Relaxed structures from a DFT study of an O vacancy near the interface of SiO2 on the polar faces of GaN

They can include metastable forms and reference structures, such as a clean host or a free molecule. Learned potentials proposed many of the starting structures, and made any amorphous part.

A periodic cell (Ga79H6N75O72Si33), relaxed in HSE06:
265
Lattice="11.4786 0 0 -0.4415 11.4701 0 0.483 -0.349 25.1699" pbc="T T T"
N 8.44 7.26 0.486
N 9.41 4.217 0.673
N 6.259 4.926 0.742
N 3.234 5.783 0.711
N 0.145 6.523 0.708
N 5.391 8.066 0.664
N 4.61 11.137 0.669
N 1.933 0.383 0.792
N 1.046 3.472 0.816
N 10.741 9.583 0.818
N 10.363 1.2 0.856
N 7.228 1.962 0.899
N 2.364 8.804 0.888
N 7.725 10.391 0.867
N 4.134 2.727 0.99
Ga 8.036 5.465 1.247
Ga 11.155 4.764 1.337
Ga 10.268 7.764 1.258
Ga 7.191 8.585 1.334
Ga 6.77 0.157 1.421
Ga 3.724 0.885 1.399
Ga 0.63 1.673 1.441
Ga 9.027 2.454 1.403
Ga 2.795 4.019 1.427
Ga 5.008 6.248 1.375
Ga 1.89 7.089 1.394
Ga 4.064 9.374 1.356
Ga 1.077 10.033 1.392
Ga 5.904 3.219 1.521
Ga 9.485 10.906 1.476
N 8.076 5.515 3.239
N 10.263 7.79 3.246
N 11.163 4.737 3.298
N 4.998 6.282 3.315
N 7.2 8.553 3.281
N 4.146 9.346 3.34
N 6.768 0.151 3.369
N 3.687 0.901 3.362
N 0.612 1.689 3.374
N 8.979 2.453 3.36
N 5.888 3.214 3.435
N 2.788 3.994 3.36
N 1.897 7.016 3.362
N 1.012 10.099 3.358
N 9.43 10.863 3.403
Ga 9.393 4.254 3.943
Ga 0.118 6.525 3.938
Ga 8.519 7.278 3.933
Ga 2.36 8.826 3.936
Ga 1.916 0.392 3.994
Ga 10.316 1.186 4.002
Ga 7.219 1.929 4.006
Ga 4.101 2.696 4.002
Ga 1.016 3.484 3.975
Ga 6.331 5.02 3.974
Ga 3.235 5.772 3.984
Ga 5.438 8.063 3.971
Ga 10.745 9.558 3.969
Ga 7.651 10.337 3.971
Ga 4.567 11.107 4.01
N 1.902 0.398 5.941
N 7.19 1.93 5.942
N 1.006 3.471 5.913
N 9.382 4.254 5.899
N 6.317 5.013 5.923
N 3.247 5.765 5.923
N 0.123 6.527 5.903
N 8.512 7.286 5.898
N 5.443 8.052 5.931
N 2.359 8.837 5.915
N 10.746 9.563 5.919
N 7.646 10.333 5.928
N 10.3 1.175 5.954
N 4.089 2.705 5.953
N 4.558 11.109 5.963
Ga 8.954 2.463 6.529
Ga 11.155 4.734 6.531
Ga 1.913 7.046 6.507
Ga 10.272 7.798 6.549
Ga 9.422 10.833 6.547
Ga 6.772 0.143 6.574
Ga 3.659 0.909 6.568
Ga 0.601 1.686 6.569
Ga 5.871 3.228 6.551
Ga 2.757 3.998 6.559
Ga 8.065 5.516 6.586
Ga 4.999 6.274 6.589
Ga 7.203 8.557 6.58
Ga 4.119 9.318 6.582
Ga 1.022 10.087 6.576
N 1.93 7.046 8.439
N 6.774 0.143 8.528
N 3.646 0.907 8.516
N 0.609 1.674 8.526
N 8.929 2.458 8.459
N 5.851 3.233 8.499
N 2.72 4.011 8.498
N 11.144 4.715 8.475
N 4.996 6.272 8.547
N 10.264 7.8 8.501
N 7.206 8.561 8.543
N 9.438 10.818 8.497
N 8.038 5.511 8.553
N 4.133 9.316 8.559
N 1.018 10.096 8.556
Ga 10.272 1.178 9.015
Ga 0.161 6.521 9.001
Ga 7.171 1.952 9.125
Ga 4.055 2.733 9.059
Ga 9.376 4.223 9.128
Ga 2.335 8.797 9.14
Ga 4.552 11.136 9.119
Ga 1.909 0.398 9.225
Ga 0.979 3.464 9.186
Ga 6.27 4.986 9.241
Ga 3.217 5.775 9.175
Ga 8.515 7.284 9.2
Ga 5.467 8.027 9.207
Ga 10.75 9.548 9.205
Ga 7.68 10.345 9.169
N 10.234 1.187 10.892
N 3.986 2.763 10.941
N 0.216 6.521 10.869
N 7.124 1.957 11.072
N 9.353 4.206 11.068
N 3.225 5.768 11.098
N 2.372 8.803 11.092
N 7.741 10.37 11.116
N 4.533 11.153 11.098
N 0.895 3.434 11.207
N 8.507 7.27 11.177
N 5.483 8.051 11.226
N 10.787 9.488 11.241
N 1.927 0.407 11.287
N 6.213 4.957 11.253
Ga 4.129 9.344 11.459
Ga 11.099 4.846 11.606
Ga 6.796 0.161 11.691
Ga 3.747 1.049 11.724
Ga 0.437 1.579 11.687
Ga 8.919 2.414 11.659
Ga 5.718 3.119 11.711
Ga 10.344 7.6 11.662
Ga 9.537 10.909 11.674
Ga 2.716 4.002 11.779
Ga 8.015 5.45 11.765
Ga 1.891 7.001 11.777
Ga 7.267 8.62 11.879
Ga 1.089 10.032 11.914
Ga 4.907 6.27 11.959
O 10.613 6.04 13.061
O 10.933 0.315 13.183
O 4.87 2.036 13.189
H 2.728 3.93 13.307
H 1.666 6.927 13.289
O 6.623 -0.173 13.427
O 8.92 1.976 13.418
O 8.166 5.306 13.556
O 7.385 8.936 13.672
O 1.433 9.742 13.663
O 4.756 6.385 13.787
Si 9.797 0.913 14.242
Si 9.584 5.572 14.242
Si 7.048 10.351 14.388
O 8.467 11.115 14.741
Si 4.926 2.403 14.791
O 6.015 3.62 14.874
O 3.102 8.049 14.943
Si 2.34 9.472 14.947
O 10.109 4.237 14.958
O 3.511 10.607 14.953
Si 3.882 6.647 15.117
O 3.467 2.878 15.295
O 2.776 5.451 15.292
O 9.585 6.803 15.293
O 10.543 1.663 15.463
O 5.386 1.176 15.722
O 0.939 3.472 15.654
O 6.071 10.227 15.69
Si 10.853 3.186 15.924
Si 2.45 3.987 15.889
O 7.311 5.83 16.03
Si 4.705 11.057 15.956
Si 6.731 4.299 16.16
O 1.482 9.567 16.3
Si 8.465 6.924 16.436
O 4.72 6.735 16.546
O 7.869 3.292 16.692
O 8.141 8.502 16.653
O 10.442 9.867 16.836
O 5.582 4.404 17.302
O 10.311 3.332 17.463
O 2.588 4.063 17.472
Si 0.427 9.56 17.49
Si 8.968 9.639 17.473
O 4.208 10.779 17.468
O 8.051 10.955 17.668
Si 5.199 5.883 17.86
O 9.038 6.451 17.872
Si 8.78 3.187 18.034
O 0.427 8.108 18.237
O 0.848 10.725 18.55
O 6.522 6.381 18.706
O 8.518 1.802 18.801
Si 2.659 4.804 18.88
O 3.982 5.748 18.913
Si 4.838 -0.218 19.001
Si 7.96 0.302 18.975
O 9.333 9.198 18.994
O 6.374 0.24 19.148
O 8.312 4.335 19.087
O 1.347 5.723 19.136
Si 8.064 5.937 19.061
O 3.947 1.11 19.267
Si 0.898 7.229 19.514
O 2.772 3.586 19.911
O 3.985 9.988 19.968
Si 1.161 -0.231 20.088
O 2.233 7.937 20.095
O 1.639 1.291 20.337
Si 3.081 2.051 20.27
Si 9.38 10.097 20.346
O 8.114 11.085 20.322
O 8.536 6.589 20.453
O 10.659 11.062 20.51
O 11.166 7.126 20.614
Si 2.841 9.231 20.858
O 1.63 10.3 21.039
Si 9.702 7.359 21.27
O 9.395 8.937 21.45
O 3.95 2.237 21.616
O 5.339 0.129 22.395
Si 4.798 1.573 22.799
O 9.583 6.827 22.82
Si 2.743 8.526 23.137
O 5.489 9.034 23.338
O 1.402 7.671 23.35
O 1.186 0.563 23.547
O 5.95 2.43 23.542
O 11.058 4.749 23.527
O 5.014 4.861 23.477
O 10.04 2.292 23.567
O 8.389 4.387 23.616
O 2.339 5.036 23.559
O 6.897 6.647 23.629
O 4.037 7.177 23.754
O 8.137 8.701 23.828
O 2.637 10.037 23.796
O 9.83 10.644 23.805
O 7.711 -0.202 23.864
Ga 0.823 5.997 23.924
Si 8.461 7.131 23.936
Ga 5.518 10.764 23.862
O 3.665 1.192 23.953
Si 9.857 3.817 24.017
Ga 6.606 4.124 23.96
Ga 10.952 0.829 24.055
Si 3.734 5.505 24.111
Si 5.675 7.667 24.084
Si 2.533 0.06 24.202
Si 8.378 10.218 24.273
H 7.665 1.559 25.047
H 1.574 3.128 24.965
H 11.192 9.343 24.973
H 4.683 2.367 25.145

A periodic cell (Ga79H6N75O72Si33), relaxed in HSE06:
265
Lattice="11.4786 0 0 -0.4415 11.4701 0 0.483 -0.349 25.1699" pbc="T T T"
N 2.333 8.866 0.448
N 8.437 7.246 0.503
N 4.592 11.152 0.638
N 9.385 4.221 0.699
N 6.249 4.913 0.749
N 3.221 5.764 0.708
N 0.121 6.524 0.7
N 5.394 8.046 0.672
N 1.894 0.484 0.828
N 1.013 3.496 0.842
N 10.719 9.597 0.8
N 7.715 10.382 0.849
N 10.311 1.216 0.894
N 7.2 1.957 0.904
N 4.115 2.751 0.993
Ga 10.252 7.771 1.241
Ga 4.058 9.376 1.237
Ga 11.13 4.778 1.349
Ga 8.014 5.467 1.264
Ga 1.887 7.111 1.256
Ga 7.182 8.578 1.325
Ga 1.055 10.096 1.279
Ga 6.76 0.149 1.405
Ga 3.713 0.914 1.378
Ga 8.982 2.466 1.431
Ga 2.763 4.027 1.439
Ga 4.993 6.233 1.367
Ga 0.566 1.724 1.482
Ga 5.884 3.218 1.532
Ga 9.46 10.914 1.481
N 1.896 7.069 3.247
N 10.247 7.8 3.231
N 4.095 9.342 3.234
N 3.675 0.912 3.345
N 11.147 4.75 3.309
N 8.057 5.521 3.252
N 4.983 6.281 3.307
N 7.183 8.559 3.275
N 1.022 10.092 3.26
N 6.752 0.146 3.356
N 0.582 1.699 3.405
N 8.953 2.462 3.383
N 5.869 3.216 3.443
N 2.764 4.003 3.37
N 9.418 10.867 3.405
Ga 3.212 5.796 3.946
Ga 0.119 6.547 3.895
Ga 8.505 7.286 3.929
Ga 5.411 8.072 3.927
Ga 2.344 8.839 3.923
Ga 10.746 9.564 3.932
Ga 1.904 0.393 3.958
Ga 10.289 1.191 4.014
Ga 7.193 1.927 4.011
Ga 4.082 2.705 4.003
Ga 0.996 3.496 3.988
Ga 9.376 4.265 3.955
Ga 6.314 5.023 3.978
Ga 7.637 10.336 3.968
Ga 4.544 11.101 3.968
N 1.892 0.394 5.913
N 7.174 1.93 5.945
N 0.995 3.475 5.92
N 9.37 4.259 5.906
N 6.303 5.018 5.924
N 3.227 5.778 5.892
N 0.124 6.537 5.869
N 8.504 7.291 5.893
N 5.424 8.063 5.897
N 2.348 8.842 5.888
N 10.747 9.57 5.889
N 7.635 10.335 5.922
N 4.545 11.103 5.929
N 10.285 1.176 5.961
N 4.076 2.708 5.951
Ga 8.94 2.465 6.531
Ga 11.146 4.745 6.522
Ga 1.903 7.052 6.498
Ga 10.269 7.804 6.529
Ga 9.415 10.83 6.538
Ga 6.756 0.141 6.565
Ga 3.648 0.906 6.551
Ga 0.593 1.684 6.558
Ga 5.857 3.23 6.552
Ga 2.748 4.008 6.551
Ga 8.053 5.523 6.585
Ga 4.982 6.284 6.569
Ga 7.188 8.559 6.566
Ga 4.109 9.323 6.57
Ga 1.013 10.093 6.567
N 1.925 7.05 8.428
N 6.764 0.141 8.521
N 3.641 0.905 8.503
N 0.607 1.671 8.516
N 8.921 2.457 8.459
N 5.844 3.232 8.499
N 2.718 4.014 8.492
N 11.139 4.719 8.466
N 8.031 5.514 8.549
N 4.987 6.275 8.532
N 10.261 7.803 8.484
N 7.197 8.56 8.531
N 4.125 9.318 8.546
N 1.014 10.096 8.544
N 9.434 10.813 8.489
Ga 10.268 1.176 9.006
Ga 0.155 6.524 8.994
Ga 7.163 1.951 9.125
Ga 4.05 2.731 9.059
Ga 9.371 4.224 9.12
Ga 2.33 8.799 9.136
Ga 4.545 11.136 9.119
Ga 1.907 0.397 9.222
Ga 0.974 3.464 9.175
Ga 6.263 4.987 9.235
Ga 3.212 5.776 9.171
Ga 8.51 7.287 9.192
Ga 5.46 8.028 9.2
Ga 10.748 9.547 9.201
Ga 7.673 10.344 9.162
N 10.233 1.182 10.883
N 3.988 2.757 10.944
N 0.216 6.519 10.861
N 7.122 1.953 11.075
N 9.353 4.203 11.057
N 3.223 5.765 11.095
N 2.369 8.802 11.086
N 7.739 10.368 11.111
N 4.533 11.149 11.101
N 0.894 3.429 11.196
N 6.214 4.952 11.247
N 8.506 7.27 11.172
N 5.481 8.05 11.219
N 10.792 9.484 11.243
N 1.929 0.403 11.283
Ga 4.126 9.339 11.46
Ga 11.099 4.84 11.596
Ga 6.796 0.157 11.697
Ga 3.747 1.046 11.735
Ga 0.435 1.573 11.683
Ga 8.921 2.412 11.653
Ga 5.717 3.115 11.72
Ga 10.345 7.595 11.658
Ga 9.538 10.906 11.668
Ga 2.713 3.997 11.778
Ga 8.017 5.446 11.762
Ga 1.889 6.999 11.773
Ga 7.266 8.62 11.881
Ga 1.095 10.031 11.928
Ga 4.912 6.264 11.953
O 10.624 6.023 13.054
O 10.95 0.317 13.17
O 4.867 2.028 13.209
H 2.718 3.918 13.307
H 1.662 6.938 13.285
O 6.634 -0.161 13.438
O 8.944 1.984 13.414
O 8.182 5.288 13.55
O 7.385 8.946 13.673
O 1.488 9.762 13.674
O 4.798 6.359 13.78
Si 9.819 0.918 14.237
Si 9.598 5.558 14.241
Si 7.06 10.362 14.398
O 8.489 11.119 14.734
Si 4.938 2.385 14.82
O 6.046 3.588 14.893
O 3.16 8.043 14.91
O 10.123 4.234 14.978
Si 2.377 9.455 14.967
O 3.532 10.6 15.031
Si 3.927 6.637 15.111
O 3.487 2.886 15.324
O 2.806 5.456 15.28
O 9.608 6.802 15.277
O 10.577 1.661 15.452
O 0.961 3.483 15.678
O 6.106 10.239 15.715
O 5.383 1.164 15.772
Si 10.877 3.181 15.937
Si 2.473 4.005 15.907
O 7.366 5.796 16.039
Si 4.73 11.041 16.03
Si 6.769 4.27 16.176
O 1.515 9.483 16.321
Si 8.512 6.901 16.447
O 4.771 6.726 16.535
O 7.895 3.255 16.715
O 8.189 8.478 16.682
O 10.513 9.803 16.922
O 5.622 4.398 17.315
O 10.335 3.297 17.477
O 2.607 4.127 17.486
Si 9.022 9.595 17.525
O 4.271 10.719 17.549
Si 0.517 9.546 17.56
O 8.119 10.923 17.716
Si 5.265 5.889 17.858
O 9.111 6.419 17.869
Si 8.806 3.156 18.058
O 0.592 8.157 18.412
O 0.947 10.773 18.543
O 6.599 6.385 18.689
O 8.532 1.777 18.834
Si 2.743 4.821 18.913
O 4.062 5.77 18.925
Si 8.01 0.263 19.024
O 9.355 9.139 19.047
O 8.355 4.321 19.102
Si 8.133 5.928 19.066
Si 4.444 11.175 19.098
O 6.429 0.158 19.224
O 1.459 5.747 19.243
O 4.01 1.055 19.319
Si 1.024 7.241 19.68
O 2.891 3.571 19.897
Si 1.23 -0.215 20.09
O 4.015 9.949 20.108
Si 3.158 2.038 20.289
O 1.698 1.31 20.36
O 2.315 7.902 20.4
Si 9.448 10.07 20.376
O 8.183 11.063 20.371
O 8.602 6.588 20.457
O 10.719 11.053 20.476
O 11.233 7.078 20.697
Si 2.88 9.259 21.108
O 1.654 10.325 21.078
Si 9.762 7.337 21.306
O 9.493 8.923 21.495
O 4.029 2.237 21.631
O 5.264 0.056 22.419
Si 4.835 1.542 22.822
O 9.62 6.777 22.842
O 5.531 8.995 23.399
O 4.935 4.528 23.506
O 11.062 4.65 23.542
O 1.212 7.687 23.459
O 6.076 2.283 23.558
O 9.809 2.274 23.614
O 8.371 4.461 23.649
O 2.322 5.038 23.562
O 6.921 6.599 23.637
Si 2.457 8.699 23.58
O 1.11 1.111 23.699
O 7.756 -0.239 23.814
O 4.213 6.95 23.757
O 8.212 8.66 23.823
O 1.959 10.247 23.795
Ga 5.57 10.735 23.839
O 9.876 10.661 23.825
Ga 0.783 5.95 23.909
Si 8.479 7.076 23.941
O 3.669 1.228 23.966
Si 9.804 3.812 24.045
Ga 6.612 4.04 23.969
Ga 10.845 0.901 24.091
Si 3.764 5.401 24.086
Si 5.685 7.595 24.08
Si 2.369 0.319 24.242
Si 8.416 10.184 24.252
H 1.517 3.109 24.99
H 11.139 9.356 24.955
H 7.644 1.574 25.05
H 4.652 2.408 25.148
